Relaxed surfaces of SZr4Si8Se3Sb4Nb4 (P4mm)

Miller indices refer to the conventional cell with roughly a = 3.6 Å, c = 33.8 Å. A slab's termination, or an adsorbate's site, needn't be the most stable one. Unless it was free, the lattice is the bulk crystal's, which may come from another functional.

A (110) slab (20 Nb, 5 S, 20 Sb, 15 Se, 40 Si and 20 Zr atoms), relaxed in r2SCAN with the first 48 atoms held:
120
Lattice="5.0883 0 0 0 34.6671 0 0 0 28.9928" pbc="T T F"
S 2.544 0.089 12.588
Zr 0 0.964 12.588
Zr 2.544 5.314 12.588
Se 0 6.377 12.588
Se 2.544 8.679 12.588
Zr 0 9.739 12.588
Zr 2.544 14.07 12.588
Se 0 15.123 12.588
Sb 2.544 17.523 12.588
Nb 0 18.818 12.588
Nb 2.544 22.76 12.588
Sb 0 23.974 12.588
Sb 2.544 25.894 12.588
Nb 0 27.105 12.588
Nb 2.544 31.049 12.588
Sb 0 32.359 12.588
Si 1.272 3.153 13.86
Si 3.816 3.153 13.86
Si 1.272 11.902 13.86
Si 3.816 11.902 13.86
Si 1.272 20.776 13.86
Si 3.816 20.776 13.86
Si 1.272 29.091 13.86
Si 3.816 29.091 13.86
S 0 0.089 15.132
Zr 2.544 0.964 15.132
Zr 0 5.314 15.132
Se 2.544 6.377 15.132
Se 0 8.679 15.132
Zr 2.544 9.739 15.132
Zr 0 14.07 15.132
Se 2.544 15.123 15.132
Sb 0 17.523 15.132
Nb 2.544 18.818 15.132
Nb 0 22.76 15.132
Sb 2.544 23.974 15.132
Sb 0 25.894 15.132
Nb 2.544 27.105 15.132
Nb 0 31.049 15.132
Sb 2.544 32.359 15.132
Si 1.272 3.153 16.405
Si 3.816 3.153 16.405
Si 1.272 11.902 16.405
Si 3.816 11.902 16.405
Si 1.272 20.776 16.405
Si 3.816 20.776 16.405
Si 1.272 29.091 16.405
Si 3.816 29.091 16.405
Sb 0 31.231 6.99
S 2.544 0.473 7.484
Nb 2.544 30.949 7.816
Zr 0 1.061 7.881
Si 1.282 3.255 8.846
Si 3.806 3.255 8.846
Si 1.258 28.97 8.82
Si 3.83 28.97 8.82
Sb 0 18.653 9.442
Se 0 8.881 9.777
Se 2.544 14.772 9.786
Sb 0 25.911 9.8
Se 2.544 6.424 9.928
Sb 2.544 23.883 9.851
S 0 0.055 10.093
Zr 2.544 0.995 10.133
Zr 0 5.4 10.118
Nb 0 22.718 10.143
Nb 2.544 27.056 10.112
Nb 0 31.011 10.059
Sb 2.544 32.409 10.055
Zr 2.544 9.636 10.245
Zr 0 13.987 10.271
Nb 2.544 18.881 10.287
Si 1.262 3.189 11.317
Si 3.827 3.189 11.317
Si 1.276 11.853 11.292
Si 3.812 11.853 11.292
Si 1.275 20.819 11.344
Si 3.814 20.819 11.344
Si 1.282 29.062 11.316
Si 3.806 29.062 11.316
Zr 0 0.991 17.53
S 2.544 0.146 17.61
Zr 2.544 5.37 17.642
Se 0 6.49 17.592
Nb 2.544 31.038 17.581
Se 2.544 8.595 17.667
Zr 0 9.639 17.692
Zr 2.544 14.072 17.714
Se 0 15.123 17.741
Sb 2.544 17.454 17.7
Nb 0 18.792 17.702
Nb 2.544 22.797 17.692
Sb 2.544 25.841 17.736
Nb 0 27.123 17.674
Sb 0 24.047 17.764
Sb 0 32.034 17.984
Si 1.284 3.178 18.884
Si 3.804 3.178 18.884
Si 1.273 11.809 18.938
Si 3.815 11.809 18.938
Si 1.268 20.806 18.88
Si 3.82 20.806 18.88
Si 1.3 29.112 18.911
Si 3.789 29.112 18.911
Zr 0 5.43 19.933
Nb 2.544 27.222 20.045
Nb 2.544 18.895 20.095
Zr 2.544 9.583 20.159
Zr 0 13.948 20.174
Nb 0 22.694 20.208
Se 0 8.516 20.343
Se 2.544 6.145 20.441
Se 2.544 15.01 20.352
Sb 2.544 23.803 20.489
Sb 0 26.348 20.544
Sb 0 18.089 20.687
Si 1.273 11.761 21.347
Si 3.815 11.761 21.347
Si 1.268 20.773 21.337
Si 3.82 20.773 21.337

A (104) slab (16 Nb, 4 S, 16 Sb, 12 Se, 32 Si and 16 Zr atoms), relaxed in r2SCAN with the first 36 atoms held:
96
Lattice="3.598 0 0 0 37.5357 0 0 0 28.3223" pbc="T T F"
Nb 1.799 30.746 11.975
Zr 1.799 2.838 12.077
Zr 0 7.615 12.112
Zr 1.799 12.305 12.111
Nb 1.799 21.71 12.12
Nb 0 26.413 12.125
Zr 0 35.667 12.071
Nb 0 17.38 12.27
Si 1.799 0.153 12.91
Si 1.799 9.613 12.941
Si 1.799 28.247 12.886
Si 1.799 19.189 13.021
Sb 1.799 24.605 13.322
Se 1.799 5.947 13.367
Sb 1.799 15.494 13.435
S 1.799 34.169 13.396
Se 0 3.131 14.146
Sb 0 31.265 14.139
Se 0 12.587 14.176
Sb 0 22.142 14.247
Si 0 27.558 14.547
Si 0 8.923 14.603
Si 0 36.999 14.571
Si 0 18.499 14.682
Nb 1.799 29.366 15.298
Zr 1.799 1.459 15.4
Zr 0 6.235 15.435
Zr 1.799 10.925 15.434
Nb 1.799 20.331 15.443
Nb 0 25.034 15.448
Zr 0 34.288 15.394
Nb 0 16 15.593
Si 1.799 26.868 16.209
Si 1.799 36.309 16.233
Si 1.799 8.233 16.264
Si 1.799 17.809 16.344
Se 0 6.175 7.466
Sb 0 25.065 7.468
Si 0 2.28 7.943
Si 0 11.538 8.005
Si 0 21.231 8.134
Si 0 30.291 8.056
Zr 1.799 4.526 8.733
Zr 0 8.834 8.843
Nb 1.799 23.14 8.786
Nb 0 27.768 8.84
Zr 1.799 13.451 8.931
Nb 1.799 31.956 8.871
Zr 0 37.295 8.947
Nb 0 18.826 9.054
Si 1.799 1.76 9.516
Si 1.799 10.885 9.566
Si 1.799 29.537 9.557
Si 1.799 20.6 9.691
Sb 1.799 16.805 9.931
Sb 1.799 25.932 9.889
S 1.799 35.677 9.899
Se 1.799 7.271 10.085
Se 0 4.554 10.815
Se 0 13.95 10.836
Sb 0 32.723 10.836
Sb 0 23.531 10.895
Si 0 28.907 11.211
Si 0 0.885 11.32
Si 0 10.262 11.288
Si 0 19.881 11.373
Se 1.799 4.472 16.639
Sb 1.799 14.023 16.677
Sb 1.799 23.2 16.67
S 1.799 32.862 16.694
Se 0 1.819 17.419
Sb 0 29.9 17.542
Se 0 11.215 17.596
Sb 0 20.806 17.693
Si 0 26.152 17.833
Si 0 7.365 17.976
Si 0 17.123 18.025
Si 0 35.703 17.982
Nb 1.799 27.925 18.632
Zr 1.799 0.243 18.652
Zr 0 4.492 18.74
Nb 0 14.646 18.709
Nb 1.799 18.947 18.721
Zr 0 32.925 18.707
Nb 0 23.594 18.794
Zr 1.799 9.405 18.896
Si 1.799 6.612 19.422
Si 1.799 25.452 19.436
Si 1.799 16.486 19.566
Si 1.799 35.217 19.559
S 1.799 31.606 19.872
Se 1.799 2.854 20.035
Sb 1.799 21.655 20.117
Se 0 9.559 20.753
Sb 0 27.179 20.847
Sb 1.799 14.369 20.997
